Relaxed surfaces of Hg3Y2Na2 (I4/mmm)

Miller indices refer to the conventional cell with roughly a = 3.7 Å, c = 27.5 Å. A slab's termination, or an adsorbate's site, needn't be the most stable one. Unless it was free, the lattice is the bulk crystal's, which may come from another functional.

A (001) slab (3 Hg, 2 Na and 2 Y atoms), relaxed in r2SCAN+rVV10:
7
Lattice="3.7083 0 0 0 3.7083 0 0 0 26.0075" pbc="T T F"
Na 0 0 7.656
Hg 1.854 1.854 9.47
Y 0 0 11.168
Hg 1.854 1.854 13.004
Y 0 0 14.839
Hg 1.854 1.854 16.537
Na 0 0 18.351

A (114) slab (15 Hg, 10 Na and 10 Y atoms), relaxed in r2SCAN+rVV10:
35
Lattice="5.2443 0 0 2.6222 14.2698 0 0 0 28.9898" pbc="T T F"
Na 5.243 8.04 7.287
Hg 2.621 9.505 8.36
Y 5.243 10.992 9.1
Na 2.621 6.673 9.743
Hg 2.622 12.57 9.931
Hg 5.243 8.323 10.569
Y 5.244 14.225 10.619
Hg 5.245 1.531 11.263
Y 2.621 9.774 11.44
Na 2.622 3.295 11.491
Na 5.244 5.462 12.137
Hg 5.244 11.488 12.213
Hg 2.622 7.022 12.927
Y 2.622 13.225 13.007
Hg 2.622 0.595 13.604
Y 5.244 8.684 13.709
Na 5.244 2.242 14.253
Hg 2.622 10.415 14.495
Na 2.622 4.318 14.737
Y 5.244 12.146 15.281
Hg 5.244 5.965 15.386
Y 2.622 7.605 15.983
Hg 2.622 13.809 16.063
Hg 5.245 9.342 16.777
Na 2.622 1.098 16.853
Na 5.244 3.265 17.499
Y 2.623 11.056 17.55
Hg 2.622 5.03 17.727
Y 5.244 6.605 18.371
Hg 5.246 12.507 18.421
Hg 2.623 8.26 19.059
Na 2.624 14.157 19.247
Y 5.246 9.838 19.889
Hg 2.624 11.325 20.63
Na 5.246 12.79 21.703

A (113) slab (39 Hg, 26 Na and 26 Y atoms), relaxed in r2SCAN+rVV10:
91
Lattice="5.2443 0 0 2.6222 27.6836 0 0 0 33.427" pbc="T T F"
Na 5.244 8.563 7.281
Hg 2.622 10.121 8.224
Na 5.244 20.948 8.561
Y 5.244 11.667 8.837
Hg 2.622 22.595 9.507
Hg 2.622 13.314 9.576
Na 2.622 7.391 9.859
Y 5.244 15.005 10.123
Y 5.244 24.098 10.085
Hg 5.244 9.13 10.51
Hg 2.622 25.814 10.542
Hg 2.622 16.595 10.702
Y 5.244 27.61 10.842
Na 5.244 18.28 11.031
Hg 5.244 1.556 11.199
Y 2.622 10.647 11.265
Na 2.622 20.078 11.277
Na 2.622 3.455 11.359
Hg 5.244 12.398 11.919
Hg 5.244 21.704 11.967
Na 5.244 6.372 12.231
Y 2.622 14.127 12.603
Y 2.622 23.363 12.561
Hg 2.622 8.068 12.978
Hg 5.244 25.236 12.999
Hg 5.244 15.771 13.084
Y 2.622 27.037 13.397
Y 5.244 9.713 13.634
Hg 2.622 1.041 13.656
Na 2.622 17.416 13.719
Na 5.244 2.867 13.989
Na 5.244 19.406 14.193
Hg 2.622 11.445 14.326
Hg 2.622 21.027 14.585
Na 2.622 5.421 14.662
Y 5.244 13.174 14.986
Y 5.244 22.792 15.019
Hg 5.244 7.138 15.385
Hg 2.622 24.64 15.461
Hg 2.622 14.829 15.645
Y 5.244 26.448 15.934
Y 2.622 8.74 16.028
Na 5.244 16.46 16.224
Hg 5.244 0.502 16.276
Na 2.622 2.245 16.528
Hg 5.244 10.489 16.714
Na 2.622 18.733 16.899
Na 5.244 4.517 17.203
Hg 5.244 20.475 17.151
Y 2.622 12.237 17.399
Y 2.622 22.213 17.493
Hg 2.622 6.149 17.782
Hg 5.244 13.839 18.042
Hg 5.244 24.021 17.966
Y 5.244 7.804 18.441
Y 2.622 25.869 18.408
Na 2.622 15.556 18.765
Hg 5.244 27.635 18.842
Hg 2.622 9.533 19.101
Na 5.244 1.572 19.234
Na 5.244 18.111 19.438
Na 2.622 3.561 19.708
Y 5.244 11.265 19.793
Hg 2.622 19.936 19.771
Y 5.244 21.624 20.03
Hg 5.244 5.207 20.343
Hg 2.622 12.91 20.449
Hg 2.622 23.425 20.428
Y 2.622 6.85 20.824
Y 5.244 25.298 20.866
Na 5.244 14.606 21.196
Hg 5.244 8.579 21.508
Hg 2.622 26.957 21.46
Na 2.622 17.523 22.068
Na 2.622 0.9 22.15
Y 2.622 10.331 22.162
Hg 5.244 19.422 22.229
Na 5.244 2.697 22.396
Y 2.622 21.052 22.585
Hg 2.622 4.383 22.725
Hg 5.244 11.848 22.918
Hg 5.244 22.847 22.885
Y 5.244 5.973 23.304
Y 2.622 24.564 23.342
Na 2.622 13.586 23.568
Hg 2.622 7.663 23.851
Hg 5.244 26.066 23.92
Y 5.244 9.31 24.59
Na 5.244 0.029 24.866
Hg 2.622 10.857 25.203
Na 5.244 12.415 26.146

A (219) slab (36 Hg, 24 Na and 24 Y atoms), relaxed in r2SCAN+rVV10:
84
Lattice="8.292 0 0 -2.4876 15.2256 0 0 0 32.1125" pbc="T T F"
Na 5.29 14.918 6.988
Na 6.01 7.566 7.339
Hg 3.34 5.951 7.965
Y 0.902 4.111 8.162
Hg 6.782 2.204 8.446
Y 4.168 0.631 8.601
Hg -0.616 13.798 8.588
Na 2.387 8.738 8.823
Hg -0.065 6.733 9.303
Y 5.75 4.859 9.504
Na 1.847 12.417 9.749
Hg 3.18 3.132 9.882
Hg 4.115 14.483 9.936
Y 0.806 1.025 10.036
Na -0.859 9.715 10.217
Hg 5.012 7.666 10.585
Y 2.456 5.95 10.962
Hg 0.037 3.909 11.223
Na -1.718 13.108 11.407
Y 5.786 1.877 11.52
Hg 0.859 15.183 11.476
Na 4.155 10.535 11.63
Hg 1.575 8.688 12.025
Y -0.875 6.72 12.34
Hg 4.914 4.746 12.624
Y 2.462 2.69 12.92
Na 3.335 13.942 12.906
Hg -0.035 0.743 13.012
Na 0.824 11.522 13.141
Hg 6.645 9.543 13.399
Y 4.133 7.655 13.66
Hg 1.666 5.582 14.016
Y 7.459 3.562 14.284
Hg 4.963 1.602 14.463
Na 0.004 14.828 14.452
Na 5.81 12.397 14.656
Hg 3.308 10.456 14.797
Y 0.833 8.502 15.06
Hg 6.597 6.468 15.374
Y 4.147 4.433 15.671
Hg 1.648 2.498 15.895
Na 7.454 0.502 15.986
Na 2.497 13.317 16.127
Hg 0.01 11.321 16.218
Y 5.803 9.386 16.442
Hg 3.354 7.351 16.738
Y 0.825 5.316 17.053
Hg 6.643 3.363 17.315
Na 4.14 1.422 17.456
Hg 4.988 12.217 17.65
Na -0.833 14.217 17.661
Y 2.491 10.257 17.829
Hg -0.007 8.237 18.097
Y 5.817 6.164 18.453
Hg 3.305 4.276 18.714
Na 0.834 2.297 18.972
Hg 1.693 13.076 19.101
Y -0.804 11.129 19.192
Na 4.128 15.102 19.206
Hg 5.037 9.072 19.489
Y 2.534 7.099 19.773
Hg 0.083 5.131 20.087
Na 5.796 3.284 20.482
Y 4.164 11.941 20.593
Hg -1.688 13.861 20.637
Na 3.377 0.71 20.706
Hg 1.621 9.91 20.89
Y -0.797 7.869 21.151
Hg 4.939 6.153 21.527
Na 2.517 4.104 21.895
Y 0.852 12.793 22.077
Hg -1.521 10.686 22.231
Hg 3.347 14.561 22.176
Na -0.189 1.402 22.364
Y 4.2 8.96 22.609
Hg 1.723 7.086 22.809
Na -0.729 5.081 23.289
Hg 2.274 0.021 23.525
Y 5.783 13.188 23.512
Hg 3.168 11.615 23.667
Y 0.756 9.708 23.951
Hg 6.61 7.868 24.148
Na 3.941 6.253 24.774
Na 2.173 14.126 25.125

A (327) slab (33 Hg, 22 Na and 22 Y atoms), relaxed in r2SCAN+rVV10:
77
Lattice="13.3705 0 0 4.6282 13.7507 0 0 0 25.4011" pbc="T T F"
Na 8.445 0.474 6.853
Na 11.202 7.192 7.382
Hg 13.777 8.995 7.825
Hg 6.022 2.239 7.851
Y 16.383 10.671 7.893
Y 3.537 0.461 8.126
Hg 5.493 12.582 8.078
Na 3.467 4.036 8.299
Na 6.162 6.802 8.267
Hg 8.782 8.632 8.758
Y 11.275 10.468 8.829
Hg 1.046 2.132 8.876
Y 11.786 0.406 9
Hg 13.913 12.205 8.981
Na 14.426 6.36 9.429
Na 11.824 3.842 9.463
Hg 3.662 8.266 9.608
Y 6.213 10.091 9.696
Hg 9.24 1.941 9.811
Y 6.748 0.157 9.949
Hg 8.748 11.876 9.881
Na 9.236 5.987 10.503
Hg 11.795 7.913 10.524
Na 6.671 3.625 10.557
Y 14.437 9.638 10.74
Hg 4.129 1.655 10.838
Hg 16.94 11.618 10.787
Y 6.171 13.651 10.967
Na 4.128 5.732 11.538
Hg 6.653 7.57 11.481
Na 1.588 3.321 11.701
Y 9.282 9.379 11.701
Hg 12.345 1.501 11.808
Hg 11.889 11.316 11.788
Y 14.42 13.37 11.867
Na 12.34 5.37 12.614
Hg 14.938 7.181 12.577
Y 4.118 9.118 12.614
Hg 6.685 11.058 12.701
Hg 7.175 1.185 12.824
Na 9.773 2.996 12.787
Y 9.252 12.999 12.787
Y 12.321 8.747 13.534
Hg 9.767 6.865 13.593
Hg 14.852 10.801 13.613
Na 7.155 5.045 13.7
Y 17.459 12.738 13.7
Hg 2.09 0.796 13.92
Na 4.614 2.634 13.863
Y 7.2 8.466 14.434
Hg 4.614 6.71 14.563
Hg 9.801 10.498 14.615
Y 12.304 12.479 14.661
Na 2.071 4.741 14.844
Hg 10.318 0.453 14.877
Na 12.877 2.379 14.898
Y 15.364 8.209 15.452
Hg 4.623 10.24 15.52
Hg 12.873 6.425 15.59
Y 7.157 12.025 15.705
Hg 5.08 0.1 15.793
Na 10.289 4.523 15.938
Na 7.687 2.006 15.972
Y 10.327 7.96 16.401
Hg 12.828 9.912 16.42
Hg 7.696 6.234 16.525
Y 15.466 11.649 16.573
Hg 4.589 13.485 16.643
Na 2.58 1.564 17.134
Na 5.276 4.329 17.102
Y 5.205 7.905 17.275
Hg 7.878 9.535 17.323
Y 10.358 11.445 17.508
Hg 2.72 6.127 17.55
Hg 12.964 13.122 17.576
Na 10.911 1.174 18.019
Na 13.667 7.891 18.548

A (115) slab (27 Hg, 18 Na and 18 Y atoms), relaxed in r2SCAN+rVV10 with the first 35 atoms held:
63
Lattice="5.2443 0 0 2.6222 29.6039 0 0 0 29.446" pbc="T T F"
Hg 2.622 21.775 11.975
Y 2.622 27.769 12.011
Na 5.244 4.776 12.352
Hg 5.244 10.737 12.372
Na 5.244 16.699 12.392
Y 5.244 23.31 12.733
Hg 5.244 29.304 12.769
Hg 2.622 6.392 13.15
Y 2.622 12.386 13.187
Na 2.622 18.997 13.527
Hg 2.622 24.959 13.548
Na 5.244 1.316 13.568
Y 5.244 7.927 13.908
Hg 5.244 13.921 13.945
Hg 5.244 20.614 14.326
Y 5.244 26.608 14.362
Na 2.622 3.615 14.703
Hg 2.622 9.576 14.723
Na 2.622 15.538 14.743
Y 2.622 22.148 15.084
Hg 2.622 28.143 15.12
Hg 5.244 5.231 15.501
Y 5.244 11.225 15.538
Na 2.622 0.155 15.919
Na 5.244 17.836 15.878
Hg 5.244 23.797 15.899
Y 2.622 6.766 16.259
Hg 2.622 12.76 16.296
Hg 2.622 19.452 16.677
Y 2.622 25.446 16.713
Na 5.244 2.453 17.054
Hg 5.244 8.415 17.074
Na 5.244 14.376 17.094
Y 5.244 20.987 17.435
Hg 5.244 26.981 17.471
Na 5.244 7.352 7.481
Hg 2.622 8.814 8.542
Na 2.622 21.479 8.673
Y 5.244 10.313 9.286
Hg 5.244 22.993 9.677
Na 2.622 5.952 9.969
Hg 2.622 11.883 10.112
Y 2.622 24.465 10.475
Hg 5.244 7.603 10.733
Y 5.244 13.538 10.875
Na 5.244 20.167 11.125
Hg 5.244 26.1 11.272
Y 2.622 9.043 11.606
Hg 2.622 15.058 11.671
Hg 2.622 4.094 17.775
Y 2.622 10.109 17.84
Hg 2.622 22.656 18.174
Na 2.622 28.589 18.321
Y 5.244 5.614 18.571
Hg 5.244 11.549 18.713
Y 5.244 24.291 18.971
Hg 2.622 7.269 19.334
Na 2.622 13.2 19.477
Hg 2.622 25.763 19.77
Y 5.244 8.839 20.16
Na 5.244 27.277 20.773
Hg 2.622 10.338 20.904
Na 5.244 11.8 21.965

A (116) slab (15 Hg, 10 Na and 10 Y atoms), relaxed in r2SCAN+rVV10 with the first 19 atoms held:
35
Lattice="5.2443 0 0 0 15.4274 0 0 0 29.7825" pbc="T T F"
Na 0 4.137 12.161
Hg 2.622 14.471 12.191
Hg 0 10.079 12.636
Na 0 0.594 13.11
Hg 2.622 5.687 13.08
Y 2.622 11.661 13.573
Y 0 7.16 13.953
Na 2.622 2.8 14.417
Hg 0 13.134 14.446
Hg 2.622 8.742 14.891
Hg 0 4.35 15.336
Na 2.622 14.685 15.365
Y 0 10.324 15.829
Y 2.622 5.823 16.209
Na 0 1.463 16.673
Hg 2.622 11.797 16.702
Hg 0 7.405 17.147
Hg 2.622 3.013 17.592
Na 0 13.348 17.621
Na 0 7.086 7.499
Hg 2.622 8.454 8.669
Y 0 9.896 9.526
Na 2.622 5.497 9.876
Hg 2.622 11.395 10.464
Hg 0 7.081 10.76
Y 0 12.984 11.351
Y 2.622 8.452 11.742
Y 2.622 9.033 18.041
Y 0 4.5 18.431
Hg 0 10.404 19.022
Hg 2.622 6.089 19.319
Na 2.622 11.987 19.907
Y 0 7.588 20.257
Hg 2.622 9.03 21.113
Na 0 10.398 22.284

A (105) slab (12 Hg, 8 Na and 8 Y atoms), relaxed in r2SCAN+rVV10 with the first 11 atoms held:
28
Lattice="3.7083 0 0 -1.8541 16.1886 0 0 0 26.9933" pbc="T T F"
Hg 1.854 9.03 11.696
Na 1.854 3.327 12.236
Na 0 6.491 12.184
Hg 0 0.788 12.724
Y 0 14.511 13.263
Hg 1.854 11.941 13.73
Y 0 9.372 14.197
Hg 1.854 6.907 14.736
Na 0 4.367 15.224
Na 1.854 1.203 15.276
Hg 1.854 14.853 15.764
Hg 1.854 16.085 7.813
Y 0 13.609 8.144
Hg 1.854 11.215 8.687
Na 1.854 5.079 8.892
Na 0 8.649 9.028
Hg 0 2.777 9.694
Y 1.854 0.412 10.244
Hg 1.854 14.007 10.673
Y 0 11.468 11.161
Y 0 12.403 16.239
Hg 1.854 9.768 16.878
Y 0 7.284 17.186
Hg 1.854 4.927 17.716
Na 0 15.284 18.394
Na 0 2.643 18.573
Hg 1.854 12.765 18.708
Y 0 10.458 19.222
